Relaxed structures from a DFT study of a Si dangling bond (backed by three Si, a model of the Pb1 centre) near the interface of SiO2 on Si(001)

They can include metastable forms and reference structures, such as a clean host or a free molecule. Learned potentials proposed many of the starting structures, and made any amorphous part.

A reaction's end (H8O87Si166), relaxed in r2SCAN:
261
Lattice="12.1738 0 0 0 12.1738 0 -0.3008 0.1299 29.8115" pbc="T T T"
O 0.955 8.336 0.023
O 5.981 6.082 0.116
Si 9.368 11.241 0.109
O 3.828 1.431 0.231
Si 2.456 8.957 0.4
Si 2.284 0.936 0.536
O 10.454 10.128 0.533
Si 4.491 5.554 0.646
Si 5.322 1.926 0.712
Si 7.468 6.626 0.693
Si 11.72 7.691 0.656
Si 7.106 10.547 0.662
Si 11.937 3.929 0.756
Si 9.595 3.323 0.921
O 9.836 0.357 0.954
Si 2.343 10.991 1.682
Si 3.529 7.35 1.824
Si 6.131 0.08 1.948
Si 1.136 2.437 1.954
Si 12.113 5.885 2.004
Si 7.227 8.586 1.978
Si 10.928 9.443 1.965
Si 4.843 3.741 2.081
Si 8.43 4.985 2.059
Si 9.669 1.403 2.206
Si 0.544 10.424 3.184
Si 4.187 11.563 3.16
Si 2.938 3.142 3.323
Si 1.782 6.653 3.27
Si 5.333 8.007 3.258
Si 7.828 0.693 3.446
Si 11.594 1.775 3.442
Si 6.658 4.293 3.427
Si 10.263 5.566 3.411
Si 9.062 9.099 3.367
Si 3.557 1.222 4.575
Si 1.145 8.555 4.562
Si 4.763 9.806 4.643
Si 10.887 3.673 4.697
Si 2.377 4.921 4.728
Si 5.999 6.182 4.662
Si 8.457 10.97 4.692
Si -0.034 12.116 4.735
Si 7.219 2.485 4.799
Si 9.669 7.347 4.791
Si 1.792 0.616 6.032
Si 5.344 1.837 6.031
Si 11.541 7.977 6.04
Si 2.945 9.16 5.992
Si 6.605 10.373 6.026
Si 9.077 3.075 6.09
Si 0.531 4.306 6.052
Si 4.209 5.529 6.054
Si 7.809 6.74 6.077
Si 10.277 11.563 6.063
Si 9.68 1.234 7.413
Si 1.153 2.46 7.381
Si 4.785 3.677 7.395
Si 8.439 4.905 7.426
Si -0.061 6.135 7.403
Si 3.577 7.355 7.394
Si 7.214 8.565 7.425
Si 10.891 9.761 7.436
Si 2.367 10.971 7.396
Si 5.995 12.199 7.393
Si 7.832 0.641 8.747
Si 11.504 1.863 8.758
Si 2.965 3.081 8.754
Si 6.608 4.274 8.77
Si 10.279 5.525 8.761
Si 1.762 6.727 8.762
Si 5.397 7.942 8.782
Si 9.052 9.149 8.786
Si 0.541 10.399 8.774
Si 4.18 11.577 8.762
Si -0.068 0.058 10.132
Si 3.568 1.249 10.106
Si 7.239 2.461 10.127
Si 10.904 3.697 10.12
Si 2.38 4.901 10.126
Si 5.994 6.095 10.146
Si 9.644 7.308 10.148
Si 1.13 8.55 10.106
Si 4.791 9.768 10.131
Si 8.441 11.001 10.114
Si 1.752 0.664 11.497
Si 5.397 1.848 11.46
Si 9.068 3.106 11.479
Si 0.573 4.28 11.486
Si 4.176 5.498 11.534
Si 7.821 6.682 11.521
Si 11.484 7.929 11.472
Si 2.954 9.139 11.457
Si 6.616 10.398 11.476
Si 10.264 11.629 11.469
Si 9.684 1.3 12.834
Si -0.029 6.104 12.825
Si 7.192 8.551 12.803
Si 10.835 9.769 12.782
Si 2.336 10.962 12.783
Si 6 12.225 12.842
Si 1.19 2.486 12.906
Si 4.812 3.64 12.863
Si 8.45 4.868 12.932
Si 3.536 7.35 12.869
Si 8.994 9.2 14.136
Si 0.503 10.326 14.103
Si 4.144 11.554 14.147
Si 7.833 0.749 14.174
Si 11.499 1.905 14.225
Si 10.36 5.514 14.201
Si 5.377 7.981 14.182
Si 3.055 3.014 14.3
Si 6.582 4.228 14.293
Si 1.74 6.699 14.267
Si -0.098 12.155 15.431
Si 5.978 6.165 15.506
Si 9.725 7.404 15.454
Si 8.372 11.068 15.453
Si 3.593 1.104 15.642
Si 2.508 4.891 15.617
Si 1.053 8.549 15.575
Si 4.777 9.785 15.569
Si 10.926 3.713 15.65
Si 7.155 2.395 15.76
Si 7.946 6.592 16.666
Si 10.283 11.443 16.738
Si 1.775 0.108 16.821
Si 2.831 9.359 16.836
Si 6.444 10.93 16.796
Si 8.893 3.555 16.902
Si 0.684 4.325 16.94
Si 11.254 8.467 16.908
Si 5.543 1.053 17.009
Si 4.307 5.574 17.034
O 8.295 5.066 17.149
O 10.736 9.963 17.278
O 2.324 10.828 17.342
O 0.401 5.788 17.602
H 4.798 4.353 17.741
H 10.039 0.159 17.905
O 7.845 7.625 17.926
O 1.255 0.772 18.215
O 1.036 3.361 18.213
O 3.064 8.428 18.181
O 6.89 10.163 18.194
O 9.235 3.104 18.442
O 11.354 7.849 18.418
Si 4.139 7.304 18.669
Si 7.027 8.676 18.829
Si 11.717 6.345 18.851
O 10.376 5.472 18.997
O 5.533 8.08 18.979
Si 1.58 2.099 19.061
Si 4.608 1.356 19.205
O 3.192 2.193 19.247
Si 9.67 4.155 19.607
O 4.339 12.025 19.797
O 3.708 6.722 20.147
O 5.613 2.154 20.198
O 0.434 6.316 20.18
O 7.83 8.805 20.223
O 8.398 4.65 20.443
O 0.785 1.983 20.467
O 10.76 3.424 20.512
H 2.144 11.002 20.572
O 6.059 5.722 20.806
Si 3.47 11.396 21.04
O 10.583 0.873 21.132
O 7.997 1.48 21.058
H 2.403 7.947 21.116
O 8.704 11.149 21.11
Si 11.53 2.197 21.193
Si 4.696 6.361 21.403
Si 6.551 2.037 21.509
Si 7.264 4.931 21.534
Si 8.125 9.701 21.537
Si 9.099 0.444 21.633
Si 0.541 6.91 21.675
O 4.22 10.111 21.679
O 1.728 7.996 21.8
O 6.732 3.521 22.131
O 11.32 7.622 22.056
O 3.346 0.368 22.181
O 5.06 7.706 22.211
O 3.99 5.249 22.335
O 6.732 9.819 22.337
O 9.216 9.047 22.513
O 5.866 1.071 22.627
O 0.764 5.632 22.643
Si 5.238 9.266 22.594
O 11.758 2.639 22.732
O 7.768 5.85 22.77
O 9 0.531 23.25
Si 4.338 1.136 23.195
O 3.913 2.688 23.174
O 9.962 4.58 23.207
Si 10.399 8.231 23.219
Si 3.873 4.233 23.591
Si 10.978 3.502 23.857
Si 8.947 5.658 23.864
O 9.73 7.046 24.108
Si 1.061 5.272 24.182
O 11.302 9.139 24.218
O 4.975 9.441 24.192
O 2.448 4.48 24.301
O 11.279 0.242 24.43
Si 9.827 0.927 24.571
O 4.237 0.434 24.658
O 10.056 2.517 24.743
O 5.04 4.53 24.681
O -0.105 4.293 24.75
O 1.665 12.031 24.897
O 1.109 6.638 25.025
O 4.786 7.07 25.153
O 8.379 5.123 25.27
Si 5.425 8.522 25.451
O 7.053 8.502 25.603
Si 0.202 12.169 25.576
Si 3.05 12.276 25.712
Si 11.191 9.375 25.825
O 9.075 0.409 25.878
Si 4.936 5.63 25.866
O 9.595 9.411 26.088
O -0.242 10.757 26.275
Si 1.115 7.354 26.47
O 2.285 8.471 26.459
O 0.287 1.312 26.561
O 11.877 8.142 26.64
Si 8.081 9.268 26.605
O 2.873 1.405 26.668
Si 7.743 5.092 26.747
O 3.211 10.981 26.66
O 3.668 5.248 26.771
O 6.272 5.761 26.754
O 7.459 10.755 26.813
O 4.816 9.021 26.881
O 7.454 3.571 27.19
Si 3.285 9.478 27.229
Si 8.318 12.081 27.189
Si 1.541 1.925 27.439
O 1.742 3.544 27.616
O 1.375 6.197 27.594
H 4.785 0.718 27.823
O 7.389 1.061 27.8
Si 2.471 5 27.819
O 8.725 5.905 27.755
O 8.144 8.492 28.026
H 5.069 12.241 28.027
O 9.363 11.649 28.344
Si 7.339 2.544 28.425
H 5.97 9.865 28.497
Si 8.726 7.171 28.801
O 2.953 9.374 28.806
O 1.299 1.201 28.87
H -0.15 4.301 29.155
O 5.757 10.464 29.221
O 5.951 2.617 29.276
O 8.617 2.887 29.342
O 3.163 5.153 29.28
O 10.251 7.454 29.339

A reaction's end (H8O87Si166), relaxed in r2SCAN:
261
Lattice="12.1738 0 0 0 12.1738 0 -0.3008 0.1299 29.8115" pbc="T T T"
O 0.978 8.326 0.008
O 5.991 6.074 0.111
Si 9.412 11.25 0.131
O 3.743 1.546 0.263
Si 2.471 8.965 0.394
O 10.491 10.108 0.493
Si 2.238 0.95 0.563
Si 4.501 5.548 0.643
Si 11.744 7.677 0.646
Si 5.293 1.914 0.68
Si 11.917 3.915 0.747
Si 7.479 6.615 0.686
Si 7.184 10.527 0.666
Si 9.573 3.294 0.917
O 9.912 0.323 1.018
Si 2.345 10.993 1.682
Si 3.54 7.35 1.816
Si 6.12 0.061 1.889
Si 10.944 9.434 1.943
Si 1.103 2.442 1.977
Si 12.121 5.872 1.996
Si 7.251 8.57 1.977
Si 4.855 3.73 2.073
Si 8.43 4.972 2.056
Si 9.669 1.399 2.233
Si 4.194 11.559 3.144
Si 5.344 8.008 3.25
Si 0.545 10.422 3.178
Si 2.94 3.142 3.313
Si 1.79 6.648 3.262
Si 7.798 0.685 3.422
Si 6.657 4.292 3.427
Si 10.267 5.561 3.402
Si 9.079 9.091 3.358
Si 11.58 1.788 3.476
Si 3.563 1.221 4.562
Si 1.148 8.552 4.554
Si 4.769 9.806 4.633
Si 10.886 3.686 4.714
Si 2.384 4.918 4.723
Si 6.006 6.184 4.658
Si 8.454 10.968 4.673
Si -0.034 12.111 4.735
Si 7.217 2.479 4.79
Si 9.681 7.344 4.785
Si 1.797 0.613 6.023
Si 5.344 1.836 6.026
Si 4.214 5.531 6.05
Si 11.548 7.973 6.037
Si 2.949 9.159 5.982
Si 6.61 10.371 6.018
Si 9.071 3.074 6.089
Si 0.539 4.312 6.054
Si 7.816 6.741 6.072
Si 10.272 11.56 6.054
Si 9.681 1.232 7.407
Si 1.157 2.458 7.375
Si 4.788 3.677 7.39
Si 8.437 4.905 7.423
Si -0.055 6.136 7.405
Si 3.58 7.356 7.389
Si 7.217 8.564 7.42
Si 10.89 9.76 7.428
Si 2.37 10.969 7.388
Si 5.997 12.197 7.385
Si 7.832 0.641 8.742
Si 2.968 3.081 8.749
Si 11.507 1.861 8.75
Si 6.608 4.275 8.768
Si 10.281 5.524 8.756
Si 1.767 6.73 8.761
Si 5.4 7.942 8.777
Si 9.054 9.148 8.782
Si 0.541 10.399 8.765
Si 4.183 11.576 8.756
Si -0.065 0.057 10.125
Si 3.571 1.248 10.101
Si 7.241 2.461 10.123
Si 10.907 3.695 10.114
Si 2.383 4.901 10.123
Si 5.995 6.096 10.143
Si 9.646 7.307 10.143
Si 1.131 8.553 10.102
Si 4.793 9.768 10.126
Si 8.443 11.001 10.11
Si 1.754 0.664 11.491
Si 5.399 1.848 11.456
Si 9.07 3.106 11.475
Si 0.575 4.281 11.481
Si 4.178 5.499 11.531
Si 7.823 6.682 11.517
Si 11.486 7.929 11.467
Si 2.955 9.141 11.453
Si 6.618 10.398 11.472
Si 10.267 11.63 11.464
Si 9.687 1.3 12.83
Si -0.027 6.105 12.821
Si 7.194 8.551 12.799
Si 10.837 9.769 12.777
Si 2.339 10.964 12.779
Si 6.001 12.226 12.838
Si 1.193 2.487 12.901
Si 4.814 3.64 12.859
Si 8.452 4.868 12.928
Si 3.537 7.351 12.865
Si 8.996 9.2 14.132
Si 0.504 10.327 14.098
Si 4.146 11.555 14.143
Si 7.835 0.75 14.17
Si 11.502 1.906 14.221
Si 10.361 5.515 14.197
Si 5.378 7.982 14.178
Si 3.056 3.015 14.296
Si 6.584 4.229 14.289
Si 1.742 6.7 14.263
Si 8.374 11.069 15.449
Si -0.097 12.155 15.426
Si 5.98 6.166 15.502
Si 9.727 7.405 15.45
Si 3.593 1.105 15.638
Si 10.928 3.715 15.647
Si 2.51 4.892 15.614
Si 1.054 8.55 15.571
Si 4.779 9.786 15.565
Si 7.157 2.395 15.756
Si 7.947 6.593 16.663
Si 10.285 11.443 16.734
Si 1.775 0.109 16.817
Si 2.833 9.36 16.832
Si 6.446 10.931 16.792
Si 8.894 3.556 16.898
Si 0.685 4.327 16.937
Si 11.256 8.468 16.904
Si 5.544 1.055 17.005
Si 4.309 5.576 17.031
O 8.296 5.066 17.145
O 10.738 9.964 17.274
O 2.326 10.829 17.338
O 0.407 5.789 17.604
H 4.801 4.355 17.739
H 10.041 0.16 17.901
O 7.846 7.625 17.924
O 1.254 0.77 18.212
O 1.036 3.36 18.209
O 3.066 8.431 18.177
O 6.893 10.164 18.19
O 9.234 3.106 18.439
O 11.356 7.851 18.415
Si 4.141 7.307 18.666
Si 11.718 6.347 18.849
Si 7.029 8.678 18.826
O 10.377 5.472 18.99
O 5.535 8.083 18.977
Si 1.578 2.098 19.058
Si 4.608 1.359 19.199
O 3.19 2.19 19.245
Si 9.669 4.158 19.603
O 4.346 12.028 19.796
O 3.708 6.728 20.146
O 5.611 2.163 20.191
O 0.427 6.316 20.183
O 7.833 8.808 20.219
O 8.397 4.658 20.438
O 0.781 1.984 20.464
O 10.756 3.427 20.512
H 2.15 11.002 20.566
O 6.058 5.729 20.805
Si 3.473 11.402 21.037
O 10.579 0.877 21.139
O 7.993 1.482 21.051
H 2.406 7.936 21.115
O 8.708 11.153 21.109
Si 11.528 2.201 21.192
Si 4.697 6.371 21.403
Si 6.549 2.045 21.502
Si 7.264 4.938 21.53
Si 8.128 9.704 21.534
Si 9.093 0.449 21.634
Si 0.54 6.911 21.677
O 4.222 10.127 21.695
O 1.727 7.999 21.795
O 6.733 3.526 22.127
O 11.322 7.623 22.068
O 3.337 0.383 22.17
O 5.062 7.718 22.206
O 3.989 5.266 22.342
O 6.736 9.828 22.333
O 9.219 9.051 22.51
O 5.859 1.082 22.62
O 0.767 5.633 22.645
Si 5.244 9.275 22.599
O 11.757 2.643 22.731
O 7.769 5.855 22.768
Si 4.33 1.152 23.18
O 3.907 2.704 23.164
O 9.966 4.593 23.204
Si 10.396 8.235 23.226
O 8.981 0.54 23.251
Si 3.871 4.247 23.593
Si 10.976 3.51 23.853
Si 8.945 5.664 23.864
O 9.722 7.054 24.116
Si 1.057 5.277 24.186
O 11.296 9.143 24.227
O 4.992 9.445 24.198
O 2.449 4.49 24.309
O 11.252 0.247 24.438
O 4.225 0.454 24.648
Si 9.805 0.942 24.572
O 10.046 2.529 24.737
O 5.038 4.528 24.688
O -0.105 4.291 24.751
O 1.644 12.083 24.849
O 1.089 6.642 25.029
O 4.822 7.071 25.15
O 8.377 5.121 25.266
Si 5.444 8.53 25.462
O 7.071 8.522 25.616
Si 0.193 12.181 25.564
Si 3.029 12.249 25.671
Si 11.193 9.385 25.834
O 9.053 0.438 25.887
Si 4.945 5.634 25.871
O 9.6 9.46 26.107
O -0.217 10.763 26.266
Si 1.101 7.334 26.487
O 2.297 8.416 26.509
O 3.176 10.914 26.548
O 0.304 1.319 26.552
O 11.875 8.148 26.65
Si 8.087 9.277 26.637
O 2.899 1.309 26.743
Si 7.751 5.079 26.748
O 3.666 5.269 26.769
O 6.278 5.741 26.767
O 4.826 9.019 26.883
O 7.464 10.765 26.863
O 7.474 3.551 27.182
Si 3.3 9.458 27.227
Si 8.318 12.101 27.205
Si 1.548 1.898 27.459
O 1.787 3.511 27.609
O 1.343 6.151 27.59
O 7.309 1.044 27.775
Si 2.476 4.988 27.818
O 8.739 5.877 27.76
O 8.192 8.47 28.028
H 5.509 11.931 28.007
H 4.219 0.569 28.097
Si 7.296 2.533 28.416
O 9.37 11.733 28.372
O 4.762 12.112 28.586
Si 8.75 7.148 28.802
O 2.984 9.409 28.812
O 1.261 1.186 28.886
H -0.15 4.266 29.148
O 5.89 2.637 29.228
H 6.167 10.292 29.237
O 3.166 5.154 29.277
O 10.279 7.421 29.335
O 8.566 2.816 29.365

A reaction's end (H8O87Si166), relaxed in r2SCAN:
261
Lattice="12.1738 0 0 0 12.1738 0 -0.3008 0.1299 29.8115" pbc="T T T"
O 0.949 8.32 0.019
Si 9.383 11.268 0.122
O 3.829 1.374 0.23
O 6.039 5.896 0.165
Si 2.449 8.948 0.388
Si 2.275 0.92 0.539
O 10.422 10.084 0.475
Si 7.101 10.633 0.636
Si 5.304 1.899 0.727
Si 11.925 3.906 0.745
Si 4.5 5.496 0.664
Si 7.486 6.574 0.703
Si 11.717 7.67 0.652
Si 9.581 3.279 0.903
O 9.927 0.3 1.041
Si 2.331 10.976 1.68
Si 3.539 7.333 1.796
Si 7.199 8.595 1.899
Si 10.905 9.435 1.929
Si 6.131 0.093 1.999
Si 1.128 2.425 1.958
Si 12.112 5.864 1.999
Si 4.822 3.703 2.107
Si 8.447 4.948 2.07
Si 9.683 1.397 2.236
Si 5.335 8.009 3.229
Si 0.522 10.416 3.166
Si 4.172 11.556 3.169
Si 2.919 3.124 3.343
Si 1.788 6.641 3.252
Si 9.028 9.102 3.321
Si 6.653 4.28 3.426
Si 10.269 5.55 3.415
Si 7.834 0.702 3.474
Si 11.597 1.788 3.469
Si 1.136 8.546 4.542
Si 3.545 1.21 4.589
Si 5.998 6.183 4.643
Si 4.757 9.794 4.635
Si 10.892 3.678 4.721
Si 2.373 4.92 4.729
Si 8.452 10.959 4.687
Si -0.04 12.105 4.732
Si 7.218 2.492 4.818
Si 9.653 7.354 4.76
Si 1.781 0.604 6.039
Si 5.338 1.832 6.036
Si 4.21 5.53 6.045
Si 11.528 7.975 6.019
Si 2.935 9.151 5.98
Si 6.598 10.367 6.02
Si 9.077 3.079 6.104
Si 0.535 4.31 6.065
Si 7.806 6.74 6.064
Si 10.271 11.554 6.061
Si 9.677 1.227 7.412
Si 1.15 2.455 7.384
Si 4.782 3.678 7.392
Si 8.436 4.912 7.427
Si -0.07 6.142 7.4
Si 3.571 7.352 7.388
Si 7.21 8.56 7.419
Si 10.889 9.754 7.429
Si 2.363 10.959 7.394
Si 5.991 12.192 7.391
Si 7.828 0.637 8.746
Si 11.5 1.859 8.758
Si 2.963 3.079 8.753
Si 6.605 4.275 8.768
Si 10.276 5.529 8.762
Si 1.756 6.729 8.758
Si 5.392 7.94 8.777
Si 9.048 9.145 8.781
Si 0.537 10.392 8.772
Si 4.176 11.571 8.759
Si -0.07 0.053 10.129
Si 3.566 1.245 10.103
Si 7.237 2.46 10.123
Si 10.9 3.696 10.117
Si 2.374 4.901 10.122
Si 5.989 6.095 10.143
Si 9.641 7.309 10.149
Si 1.127 8.548 10.108
Si 4.789 9.765 10.129
Si 8.44 10.997 10.112
Si 1.75 0.662 11.494
Si 5.396 1.846 11.456
Si 9.065 3.105 11.477
Si 0.57 4.279 11.483
Si 4.171 5.497 11.531
Si 7.817 6.681 11.519
Si 11.482 7.929 11.473
Si 2.952 9.139 11.456
Si 6.614 10.396 11.474
Si 10.263 11.627 11.468
Si 9.683 1.299 12.833
Si -0.031 6.103 12.823
Si 7.191 8.55 12.802
Si 10.835 9.77 12.783
Si 2.335 10.963 12.782
Si 5.999 12.224 12.839
Si 1.188 2.485 12.903
Si 4.809 3.639 12.858
Si 8.448 4.867 12.929
Si 3.534 7.349 12.868
Si 8.993 9.199 14.135
Si 0.502 10.328 14.105
Si 4.143 11.554 14.145
Si 7.832 0.748 14.172
Si 11.498 1.905 14.225
Si 10.358 5.513 14.198
Si 5.375 7.981 14.18
Si 3.053 3.013 14.297
Si 6.58 4.226 14.288
Si 1.738 6.699 14.265
Si -0.098 12.158 15.435
Si 5.978 6.163 15.5
Si 9.725 7.402 15.451
Si 8.371 11.068 15.452
Si 3.592 1.104 15.641
Si 10.926 3.716 15.65
Si 2.508 4.892 15.614
Si 1.052 8.549 15.574
Si 4.776 9.786 15.567
Si 7.155 2.394 15.757
Si 7.945 6.589 16.659
Si 10.281 11.443 16.738
Si 1.776 0.109 16.825
Si 2.831 9.359 16.835
Si 6.443 10.931 16.796
Si 8.893 3.554 16.901
Si 0.685 4.33 16.939
Si 11.253 8.467 16.905
Si 5.543 1.056 17.008
Si 4.308 5.575 17.03
O 8.292 5.064 17.147
O 10.733 9.962 17.275
O 2.323 10.827 17.342
O 0.412 5.791 17.61
H 4.799 4.353 17.738
H 10.036 0.157 17.906
O 7.844 7.625 17.915
O 1.267 0.773 18.223
O 1.035 3.36 18.209
O 3.068 8.43 18.18
O 6.888 10.162 18.193
O 9.236 3.104 18.441
O 11.354 7.851 18.417
Si 4.142 7.303 18.665
Si 7.03 8.674 18.824
Si 11.718 6.348 18.852
O 10.377 5.471 18.986
O 5.537 8.075 18.981
Si 1.587 2.106 19.062
Si 4.611 1.366 19.203
O 3.199 2.209 19.246
Si 9.674 4.157 19.604
O 4.331 12.037 19.796
O 3.708 6.716 20.141
O 5.622 2.155 20.198
O 0.421 6.321 20.19
O 7.846 8.8 20.21
O 8.404 4.655 20.442
O 0.795 1.995 20.471
O 10.766 3.431 20.511
H 2.127 11.036 20.576
O 6.059 5.71 20.802
Si 3.462 11.406 21.038
O 10.595 0.878 21.124
O 8.003 1.468 21.055
H 2.392 7.96 21.117
O 8.736 11.141 21.1
Si 11.537 2.205 21.193
Si 4.699 6.36 21.395
Si 6.561 2.034 21.508
Si 7.269 4.929 21.532
Si 8.13 9.702 21.523
Si 9.115 0.439 21.626
O 4.201 10.102 21.648
Si 0.531 6.919 21.683
O 1.718 8.007 21.803
O 6.748 3.516 22.131
O 11.311 7.63 22.069
O 3.357 0.362 22.197
O 5.075 7.71 22.188
O 3.989 5.26 22.338
O 6.722 9.848 22.291
O 9.192 9.038 22.525
O 5.874 1.074 22.63
Si 5.238 9.275 22.558
O 11.757 2.642 22.735
O 0.758 5.644 22.655
O 7.769 5.85 22.77
O 9.019 0.523 23.243
Si 4.348 1.146 23.199
O 3.919 2.698 23.163
O 9.96 4.578 23.214
Si 10.383 8.233 23.231
Si 3.872 4.241 23.59
Si 10.978 3.502 23.863
Si 8.941 5.653 23.87
O 9.721 7.043 24.122
Si 1.059 5.279 24.192
O 11.281 9.149 24.227
O 4.983 9.455 24.154
O 2.446 4.482 24.3
O 11.29 0.246 24.447
Si 9.832 0.922 24.571
O 4.251 0.467 24.674
O 10.057 2.512 24.749
O 5.039 4.536 24.682
O -0.106 4.295 24.756
O 1.686 12.047 24.923
O 1.113 6.641 25.042
O 4.801 7.081 25.129
O 8.368 5.105 25.268
Si 5.421 8.544 25.422
O 7.05 8.532 25.596
Si 0.218 12.181 25.591
Si 3.07 0.143 25.735
Si 11.186 9.391 25.835
O 9.053 0.393 25.863
Si 4.941 5.648 25.857
O 9.59 9.45 26.106
O -0.232 10.766 26.284
O 2.259 8.53 26.438
Si 1.117 7.382 26.475
O 0.305 1.331 26.565
O 11.865 8.15 26.642
Si 8.081 9.255 26.624
O 2.903 1.44 26.7
Si 7.734 5.08 26.748
O 6.275 5.777 26.749
O 3.248 11.046 26.709
O 3.67 5.283 26.765
O 4.79 9.061 26.822
O 7.457 10.743 26.886
O 7.424 3.568 27.205
Si 3.278 9.517 27.217
Si 8.304 12.105 27.192
Si 1.553 1.952 27.448
O 1.737 3.575 27.604
O 1.399 6.24 27.611
O 7.296 1.052 27.739
Si 2.479 5.023 27.817
O 8.734 5.869 27.754
O 8.162 8.451 28.019
H 6.154 10.604 28.265
Si 7.288 2.519 28.418
O 9.355 11.759 28.367
Si 8.733 7.133 28.801
O 2.918 9.407 28.789
O 1.29 1.232 28.878
H -0.148 4.279 29.148
H 5.241 7.934 29.121
O 5.786 10.772 29.144
H 5.262 8.665 29.239
O 5.907 2.581 29.271
O 8.575 2.799 29.349
O 3.179 5.131 29.277
O 10.259 7.414 29.333
